Relaxed crystal structures

Ta2Ir3B5 (Imm2), relaxed in r2SCAN:
{"group": "Imm2", "cell": {"a": 2.946, "b": 15.833, "c": 4.7}, "sites": [["Ta", "4d", 0, 0.3532, 0], ["Ir", "2a", 0, 0, 0.5031], ["Ir", "4d", 0, 0.0938, 1.0021], ["B", "2b", 0, 0.5, 0.6591], ["B", "4d", 0, 0.2226, 0.197], ["B", "4d", 0, 0.2215, 0.8032]]}

TaIr3Sn5 (P3m1), relaxed in r2SCAN:
{"group": "P3m1", "cell": {"a": 4.432, "c": 11.081}, "sites": [["Ir", "1a", 0, 0, 0.003], ["Sn", "1a", 0, 0, 0.2413], ["Sn", "1a", 0, 0, 0.7524], ["Ir", "1c", "2/3", "1/3", 0.3172], ["Sn", "1c", "2/3", "1/3", 0.5774], ["Ta", "1c", "2/3", "1/3", 0.0796], ["Ir", "1b", "1/3", "2/3", 0.6672], ["Sn", "1b", "1/3", "2/3", 0.9212], ["Sn", "1b", "1/3", "2/3", 0.4142]]}

TaIrPd2 (R-3m), relaxed in r2SCAN:
{"group": "R-3m", "cell": {"a": 5.548, "c": 20.366}, "sites": [["Ta", "3a", 0, 0, 0], ["Ta", "6c", 0, 0, 0.226], ["Ir", "9e", 0.5, 0, 0], ["Pd", "18h", 0.4999, 0.5001, 0.2213]]}

Ta3Ir2Pd7 (C2/m), relaxed in r2SCAN:
{"group": "C2/m", "cell": {"a": 9.521, "b": 5.575, "c": 7.499, "beta": 114.23}, "sites": [["Ta", "2a", 0, 0, 0], ["Ta", "4i", 0.2164, 0, 0.6725], ["Pd", "2b", 0, 0.5, 0], ["Ir", "4e", 0.25, 0.25, 0], ["Pd", "4i", 0.7196, 0, 0.666], ["Pd", "8j", 0.4679, 0.2504, 0.6658]]}

TaIr (Pmma), relaxed in r2SCAN:
{"group": "Pmma", "cell": {"a": 13.768, "b": 2.863, "c": 4.826}, "sites": [["Ta", "2e", 0.25, 0, 0.555], ["Ta", "4i", 0.0858, 0, 0.1757], ["Ir", "2f", 0.25, 0.5, 0.0439], ["Ir", "4j", 0.0819, 0.5, 0.6776]]}
